Relaxed structures from a DFT study of interstitial Cr at the 90° Shockley partial in Si (Fd-3m)

They can include metastable forms and reference structures, such as a clean host or a free molecule. Learned potentials proposed many of the starting structures, and made any amorphous part.

The defect in the dipole's cell (CrSi576, net moment 6 μB), relaxed in r2SCAN:
577
Lattice="18.8602 -18.9094 0.0129 21.0645 18.9094 -0.0214 0 0 15.3992" pbc="T T T"
Si 19.644 -16.151 0.018
Si 21.832 -15.349 0.019
Si 15.072 -12.995 0.016
Si 21.739 -12.993 0.013
Si 17.293 -12.202 0.017
Si 23.923 -12.164 0.011
Si 10.55 -9.865 0.017
Si 17.26 -9.838 0.013
Si 23.895 -9.823 0.007
Si 19.485 -9.055 0.011
Si 19.514 -6.695 0.01
Si 8.261 -5.884 0.009
Si 15.069 -5.897 0.005
Si 21.74 -5.906 0.006
Si 28.331 -5.939 0.019
Si 28.367 -3.595 0.023
Si 15.168 -3.531 0.004
Si 21.842 -3.547 0.006
Si 3.683 -2.759 0.019
Si 17.439 -2.757 0.003
Si 24.074 -2.757 -0.003
Si 17.739 -0.408 0.011
Si 1.091 0.397 0.027
Si 20.262 2.747 0.004
Si 34.018 2.712 0.01
Si 7.343 2.79 0.001
Si 13.747 2.894 0.016
Si 29.33 3.433 0.029
Si 22.512 3.543 0.003
Si 15.957 3.605 0.006
Si 36.228 3.551 0.006
Si 29.367 5.832 0.018
Si 16.017 5.941 0.008
Si 22.62 5.901 0.002
Si 31.611 6.646 -0.002
Si 18.228 6.711 0.001
Si 24.864 6.678 0.004
Si 24.895 9.044 0.002
Si 11.643 9.063 -0.011
Si 18.249 9.057 0.003
Si 13.848 9.827 0.023
Si 20.458 9.846 -0.004
Si 27.13 9.828 0.013
Si 20.425 12.201 -0.007
Si 27.105 12.203 0
Si 16.014 12.952 -0.007
Si 22.633 12.993 -0.006
Si 22.54 15.351 -0.009
Si 18.1 16.133 -0.008
Si 30.58 -2.861 0.147
Si 3.356 -0.399 0.079
Si 7.633 0.428 0.071
Si 13.823 12.161 0.055
Si 13.351 0.612 0.262
Si 31.095 -0.609 0.621
Si 11.138 0.616 1.254
Si 33.309 -0.569 1.68
Si 11.721 -3.425 1.805
Si 10.581 2.868 1.759
Si 16.33 -16.148 1.94
Si 18.53 -15.346 1.945
Si 18.423 -12.99 1.939
Si 25.025 -12.96 1.922
Si 13.903 -12.248 1.94
Si 20.63 -12.201 1.937
Si 13.897 -9.858 1.931
Si 20.593 -9.846 1.933
Si 27.185 -9.819 1.905
Si 16.134 -9.06 1.939
Si 29.403 -9.095 1.925
Si 9.432 -9.04 1.942
Si 22.8 -9.049 1.933
Si 29.395 -6.775 1.931
Si 16.167 -6.685 1.941
Si 22.822 -6.701 1.931
Si 9.437 -6.637 1.93
Si 18.411 -5.907 1.936
Si 25.034 -5.923 1.923
Si 11.688 -5.824 1.869
Si 25.113 -3.576 1.924
Si 4.837 -3.536 1.948
Si 18.515 -3.545 1.939
Si 33.73 -2.868 1.937
Si 20.763 -2.753 1.928
Si 14.057 -2.701 1.907
Si 27.533 -0.469 1.88
Si 21.043 -0.402 1.911
Si 23.31 0.39 1.861
Si 37.728 0.404 1.905
Si 23.622 2.737 1.915
Si 4.079 2.76 1.934
Si 16.97 2.755 1.935
Si 32.736 3.391 1.925
Si 19.196 3.546 1.931
Si 25.913 3.491 1.91
Si 6.23 3.607 1.905
Si 12.715 3.73 1.92
Si 32.729 5.815 1.923
Si 19.3 5.902 1.927
Si 25.991 5.867 1.919
Si 12.737 6.038 1.929
Si 14.952 6.74 1.933
Si 21.524 6.696 1.926
Si 8.343 6.767 1.861
Si 28.269 9.029 1.935
Si 14.954 9.067 1.943
Si 21.558 9.056 1.925
Si 17.153 9.849 1.927
Si 23.783 9.845 1.924
Si 17.117 12.192 1.925
Si 23.758 12.209 1.922
Si 19.312 12.981 1.919
Si 25.981 13.007 1.925
Si 19.219 15.329 1.908
Si 21.402 16.14 1.914
Si 21.095 18.499 1.923
Si 31.589 -6.008 2.017
Si 27.327 -2.817 1.952
Si 7.06 -2.706 1.956
Si 14.532 -0.374 2.007
Si 4.484 0.413 2.001
Si 16.749 0.401 1.959
Si 30.365 2.65 2.029
Si 28.251 6.629 1.955
Si 31.564 -3.682 2.081
Si 6.796 -0.34 2.107
Si 29.715 0.329 2.248
Si 11.237 -0.342 3.462
Cr 31.883 0.966 3.551
Si 34.385 0.337 3.695
Si 9.471 3.684 3.694
Si 26.086 -9.072 3.838
Si 12.777 -9.03 3.846
Si 26.084 -6.746 3.848
Si 12.793 -6.632 3.824
Si 24.062 -2.763 3.846
Si 10.661 -2.649 3.753
Si 24.278 -0.41 3.824
Si 36.662 -0.447 3.801
Si 1.109 0.403 3.848
Si 26.487 0.374 3.779
Si 34.003 2.719 3.834
Si 13.689 2.782 3.826
Si 22.525 3.539 3.841
Si 36.236 3.54 3.84
Si 22.632 5.902 3.845
Si 9.452 6.008 3.763
Si 24.878 6.682 3.841
Si 18.238 9.04 3.848
Si 24.913 9.058 3.844
Si 20.416 12.192 3.847
Si 27.149 12.251 3.845
Si 22.623 12.983 3.845
Si 22.522 15.339 3.841
Si 18.127 16.116 3.84
Si 19.652 -16.148 3.87
Si 21.837 -15.343 3.871
Si 15.069 -13.004 3.86
Si 21.735 -12.993 3.862
Si 17.293 -12.213 3.862
Si 23.927 -12.196 3.857
Si 10.549 -9.868 3.862
Si 23.887 -9.854 3.854
Si 17.262 -9.848 3.859
Si 19.486 -9.062 3.858
Si 19.516 -6.703 3.856
Si 28.3 -6.045 3.853
Si 15.053 -5.87 3.863
Si 21.738 -5.908 3.854
Si 8.324 -5.804 3.863
Si 28.313 -3.739 3.862
Si 21.839 -3.554 3.85
Si 34.818 -3.604 3.873
Si 15.127 -3.494 3.868
Si 8.313 -3.389 3.854
Si 3.658 -2.768 3.864
Si 17.418 -2.744 3.864
Si 3.34 -0.407 3.871
Si 17.724 -0.395 3.919
Si 13.434 0.425 3.899
Si 19.993 0.396 3.869
Si 20.275 2.747 3.852
Si 26.978 2.7 3.872
Si 7.298 2.892 3.856
Si 15.905 3.554 3.855
Si 29.357 5.826 3.911
Si 15.995 5.906 3.857
Si 31.609 6.639 3.854
Si 18.21 6.689 3.85
Si 11.644 6.774 3.85
Si 11.638 9.094 3.857
Si 13.856 9.819 3.875
Si 20.447 9.836 3.85
Si 27.152 9.859 3.852
Si 13.84 12.142 3.905
Si 16.019 12.96 3.858
Si 30.449 -2.88 4.016
Si 29.304 3.43 3.974
Si 7.707 0.602 4.123
Si 29.873 -0.638 4.516
Si 9.911 0.607 5.123
Si 27.665 -0.613 5.525
Si 10.448 2.851 5.627
Si 11.711 -3.435 5.738
Si 33.432 -0.431 5.704
Si 37.731 0.399 5.728
Si 8.358 6.748 5.713
Si 16.312 -16.156 5.793
Si 18.518 -15.356 5.795
Si 18.416 -12.998 5.791
Si 25.024 -12.945 5.796
Si 13.942 -12.205 5.785
Si 20.624 -12.208 5.789
Si 20.585 -9.853 5.786
Si 13.914 -9.83 5.77
Si 27.193 -9.829 5.758
Si 22.793 -9.062 5.779
Si 29.399 -9.066 5.792
Si 9.43 -9.047 5.788
Si 16.149 -9.049 5.781
Si 16.178 -6.683 5.777
Si 22.81 -6.716 5.78
Si 29.394 -6.744 5.8
Si 9.435 -6.646 5.785
Si 31.599 -6.001 5.839
Si 18.42 -5.908 5.779
Si 25.02 -5.946 5.774
Si 11.682 -5.832 5.762
Si 4.821 -3.553 5.78
Si 18.527 -3.55 5.777
Si 25.078 -3.611 5.775
Si 27.287 -2.898 5.767
Si 20.774 -2.754 5.777
Si 33.703 -2.796 5.776
Si 7.03 -2.71 5.77
Si 14.018 -2.696 5.817
Si 21.056 -0.406 5.789
Si 4.323 0.407 5.823
Si 16.59 0.407 5.843
Si 23.291 0.402 5.77
Si 16.958 2.749 5.782
Si 23.597 2.75 5.778
Si 4.083 2.771 5.784
Si 19.192 3.539 5.774
Si 25.869 3.527 5.777
Si 32.86 3.519 5.789
Si 6.239 3.629 5.8
Si 12.662 3.584 5.753
Si 12.705 5.929 5.76
Si 19.298 5.898 5.774
Si 25.974 5.893 5.776
Si 32.785 5.892 5.777
Si 14.917 6.696 5.782
Si 21.526 6.687 5.771
Si 28.228 6.665 5.807
Si 14.937 9.036 5.796
Si 21.557 9.047 5.772
Si 28.26 9.05 5.785
Si 17.144 9.818 5.774
Si 23.783 9.832 5.771
Si 17.12 12.16 5.77
Si 23.753 12.197 5.768
Si 19.309 12.978 5.774
Si 25.974 12.992 5.769
Si 19.224 15.333 5.774
Si 21.41 16.143 5.769
Si 21.127 18.508 5.755
Si 31.575 -3.677 5.888
Si 6.531 -0.375 5.883
Si 14.268 -0.335 5.945
Si 30.633 2.679 5.873
Si 31.213 0.362 6.169
Si 9.817 -0.373 7.309
Si 26.76 0.336 7.542
Si 10.41 -2.682 7.596
Si 24.441 -0.411 7.636
Si 34.517 0.378 7.603
Si 9.467 3.675 7.587
Si 9.443 5.998 7.64
Si 19.648 -16.15 7.722
Si 21.835 -15.348 7.721
Si 15.073 -12.995 7.715
Si 21.741 -12.991 7.714
Si 17.295 -12.202 7.717
Si 23.925 -12.162 7.712
Si 10.548 -9.862 7.716
Si 17.261 -9.838 7.712
Si 23.897 -9.82 7.707
Si 12.785 -9.053 7.697
Si 19.486 -9.053 7.71
Si 26.105 -9.039 7.684
Si 12.814 -6.667 7.674
Si 19.515 -6.693 7.71
Si 26.122 -6.699 7.698
Si 8.261 -5.884 7.709
Si 15.069 -5.897 7.704
Si 21.742 -5.903 7.706
Si 28.335 -5.932 7.719
Si 28.377 -3.587 7.727
Si 34.805 -3.632 7.683
Si 8.187 -3.51 7.698
Si 15.167 -3.531 7.703
Si 21.845 -3.544 7.706
Si 3.684 -2.759 7.721
Si 17.439 -2.757 7.703
Si 24.079 -2.754 7.697
Si 17.738 -0.407 7.711
Si 36.726 -0.414 7.665
Si 1.098 0.398 7.739
Si 19.974 0.398 7.693
Si 20.261 2.747 7.704
Si 27.019 2.694 7.663
Si 34.018 2.712 7.714
Si 7.343 2.79 7.701
Si 13.747 2.894 7.715
Si 29.325 3.435 7.741
Si 22.51 3.544 7.703
Si 15.957 3.605 7.704
Si 36.229 3.551 7.705
Si 29.363 5.833 7.718
Si 16.017 5.941 7.707
Si 22.619 5.902 7.702
Si 31.608 6.648 7.701
Si 11.648 6.74 7.681
Si 18.228 6.711 7.701
Si 24.864 6.677 7.704
Si 24.894 9.044 7.702
Si 11.643 9.062 7.688
Si 18.249 9.058 7.703
Si 13.848 9.826 7.722
Si 20.458 9.845 7.699
Si 27.129 9.828 7.712
Si 20.425 12.199 7.699
Si 27.105 12.203 7.7
Si 16.018 12.942 7.686
Si 22.633 12.992 7.695
Si 22.541 15.351 7.695
Si 18.104 16.131 7.689
Si 30.593 -2.86 7.849
Si 3.36 -0.399 7.786
Si 7.633 0.427 7.772
Si 13.824 12.159 7.754
Si 13.351 0.612 7.961
Si 31.142 -0.624 8.368
Si 11.138 0.616 8.953
Si 33.344 -0.607 9.363
Si 11.72 -3.425 9.505
Si 10.582 2.867 9.458
Si 16.327 -16.147 9.643
Si 18.528 -15.345 9.645
Si 18.424 -12.989 9.639
Si 25.026 -12.96 9.622
Si 13.897 -12.255 9.638
Si 20.631 -12.199 9.637
Si 13.892 -9.863 9.629
Si 20.596 -9.843 9.632
Si 27.186 -9.82 9.605
Si 16.132 -9.063 9.639
Si 29.404 -9.096 9.623
Si 9.431 -9.04 9.642
Si 22.804 -9.043 9.633
Si 29.397 -6.776 9.63
Si 16.165 -6.687 9.64
Si 22.829 -6.693 9.63
Si 9.436 -6.637 9.63
Si 18.41 -5.909 9.636
Si 25.045 -5.91 9.623
Si 11.687 -5.824 9.568
Si 25.132 -3.559 9.624
Si 4.836 -3.536 9.65
Si 18.514 -3.545 9.638
Si 33.747 -2.898 9.627
Si 20.764 -2.753 9.628
Si 14.057 -2.702 9.607
Si 21.042 -0.402 9.611
Si 27.603 -0.43 9.579
Si 23.312 0.39 9.561
Si 37.71 0.402 9.616
Si 23.62 2.739 9.616
Si 4.081 2.759 9.635
Si 16.969 2.756 9.635
Si 32.73 3.388 9.629
Si 19.195 3.547 9.631
Si 25.912 3.491 9.613
Si 6.231 3.607 9.605
Si 12.716 3.73 9.62
Si 32.721 5.803 9.62
Si 19.299 5.903 9.628
Si 25.989 5.867 9.619
Si 12.737 6.037 9.629
Si 14.952 6.74 9.632
Si 21.524 6.695 9.627
Si 8.344 6.767 9.561
Si 28.268 9.029 9.636
Si 14.954 9.067 9.643
Si 21.557 9.055 9.627
Si 17.153 9.849 9.627
Si 23.782 9.844 9.625
Si 17.116 12.192 9.626
Si 23.757 12.209 9.624
Si 19.309 12.987 9.622
Si 25.981 13.007 9.626
Si 19.211 15.338 9.615
Si 21.397 16.141 9.616
Si 21.084 18.5 9.627
Si 31.59 -6.012 9.717
Si 27.349 -2.787 9.653
Si 7.06 -2.707 9.656
Si 14.531 -0.374 9.707
Si 4.486 0.413 9.705
Si 16.748 0.401 9.659
Si 30.381 2.645 9.722
Si 28.25 6.63 9.657
Si 31.571 -3.687 9.785
Si 6.798 -0.34 9.809
Si 29.799 0.34 10.009
Si 11.237 -0.342 11.161
Si 34.255 0.339 11.38
Si 9.473 3.683 11.394
Si 26.087 -9.071 11.537
Si 12.776 -9.032 11.546
Si 26.087 -6.743 11.547
Si 12.792 -6.632 11.524
Si 21.842 -3.552 11.549
Si 24.067 -2.76 11.544
Si 10.661 -2.649 11.453
Si 24.289 -0.406 11.52
Si 36.567 -0.418 11.487
Si 1.102 0.403 11.549
Si 26.506 0.37 11.473
Si 33.987 2.705 11.526
Si 13.689 2.783 11.526
Si 22.525 3.539 11.543
Si 36.211 3.532 11.536
Si 22.631 5.902 11.545
Si 9.452 6.008 11.462
Si 24.878 6.681 11.543
Si 11.644 6.773 11.55
Si 24.912 9.058 11.544
Si 20.413 12.194 11.548
Si 27.149 12.251 11.546
Si 22.621 12.984 11.546
Si 22.519 15.341 11.541
Si 18.107 16.145 11.539
Si 19.649 -16.148 11.57
Si 21.835 -15.343 11.57
Si 15.065 -13.011 11.558
Si 21.735 -12.993 11.562
Si 17.289 -12.215 11.561
Si 23.927 -12.195 11.556
Si 10.548 -9.87 11.562
Si 23.888 -9.852 11.554
Si 17.261 -9.85 11.558
Si 19.486 -9.062 11.557
Si 19.517 -6.703 11.555
Si 28.303 -6.042 11.55
Si 15.053 -5.871 11.563
Si 21.74 -5.907 11.553
Si 8.324 -5.804 11.564
Si 28.323 -3.735 11.558
Si 34.815 -3.61 11.581
Si 15.126 -3.494 11.568
Si 8.313 -3.389 11.554
Si 3.656 -2.768 11.564
Si 17.418 -2.744 11.564
Si 3.336 -0.407 11.571
Si 17.722 -0.394 11.619
Si 13.434 0.425 11.599
Si 19.992 0.396 11.569
Si 20.273 2.747 11.553
Si 26.984 2.697 11.573
Si 7.3 2.892 11.556
Si 15.905 3.555 11.555
Si 29.357 5.822 11.611
Si 15.995 5.907 11.557
Si 31.608 6.635 11.553
Si 18.209 6.691 11.551
Si 18.236 9.042 11.55
Si 11.638 9.093 11.556
Si 13.856 9.817 11.575
Si 20.446 9.838 11.551
Si 27.152 9.858 11.553
Si 13.839 12.139 11.607
Si 16.017 12.957 11.561
Si 30.457 -2.872 11.717
Si 29.319 3.424 11.669
Si 7.71 0.602 11.823
Si 29.897 -0.621 12.214
Si 9.913 0.608 12.824
Si 27.688 -0.618 13.217
Si 10.45 2.852 13.327
Si 11.711 -3.435 13.438
Si 33.411 -0.43 13.413
Si 37.691 0.394 13.412
Si 8.358 6.747 13.412
Si 21.1 18.508 13.446
Si 16.3 -16.155 13.487
Si 18.509 -15.358 13.492
Si 18.413 -12.999 13.49
Si 25.024 -12.945 13.495
Si 13.941 -12.207 13.484
Si 20.622 -12.209 13.488
Si 20.585 -9.854 13.485
Si 13.914 -9.832 13.47
Si 27.192 -9.83 13.457
Si 22.793 -9.062 13.478
Si 29.398 -9.066 13.491
Si 9.431 -9.048 13.489
Si 16.149 -9.05 13.481
Si 16.178 -6.683 13.477
Si 22.811 -6.716 13.48
Si 29.392 -6.745 13.498
Si 9.436 -6.647 13.485
Si 31.597 -6.002 13.539
Si 18.421 -5.908 13.479
Si 25.021 -5.945 13.472
Si 11.682 -5.832 13.462
Si 4.821 -3.553 13.479
Si 25.079 -3.61 13.474
Si 18.527 -3.549 13.477
Si 27.288 -2.899 13.461
Si 20.775 -2.754 13.476
Si 33.697 -2.792 13.483
Si 7.03 -2.71 13.469
Si 14.018 -2.696 13.517
Si 21.059 -0.405 13.487
Si 4.323 0.407 13.52
Si 16.59 0.407 13.543
Si 23.295 0.402 13.467
Si 16.957 2.75 13.482
Si 4.083 2.771 13.482
Si 23.601 2.751 13.478
Si 19.192 3.539 13.475
Si 25.874 3.524 13.478
Si 32.857 3.511 13.482
Si 6.239 3.629 13.499
Si 12.662 3.585 13.453
Si 12.705 5.93 13.46
Si 19.297 5.899 13.474
Si 25.975 5.891 13.478
Si 32.784 5.883 13.474
Si 14.917 6.697 13.483
Si 21.526 6.687 13.471
Si 28.23 6.664 13.507
Si 14.937 9.037 13.497
Si 21.557 9.047 13.471
Si 28.26 9.048 13.485
Si 17.143 9.821 13.477
Si 23.783 9.832 13.47
Si 17.117 12.165 13.476
Si 23.753 12.197 13.467
Si 19.304 12.987 13.471
Si 25.974 12.992 13.469
Si 19.213 15.344 13.467
Si 21.402 16.145 13.468
Si 31.572 -3.679 13.59
Si 6.532 -0.375 13.581
Si 14.268 -0.335 13.645
Si 30.635 2.68 13.575
Si 31.223 0.373 13.845
Si 9.817 -0.373 15.009
Si 26.754 0.329 15.225
Si 10.411 -2.682 15.295
Si 24.439 -0.414 15.335
Si 34.503 0.379 15.31
Si 9.467 3.676 15.286
Si 9.443 5.999 15.339
Si 12.786 -9.052 15.398
Si 26.103 -9.042 15.383
Si 12.815 -6.667 15.374
Si 26.118 -6.704 15.397
Si 34.797 -3.617 15.392
Si 8.187 -3.51 15.397
Si 36.713 -0.413 15.37
Si 19.976 0.398 15.392
Si 27.022 2.685 15.364
Si 11.647 6.741 15.381
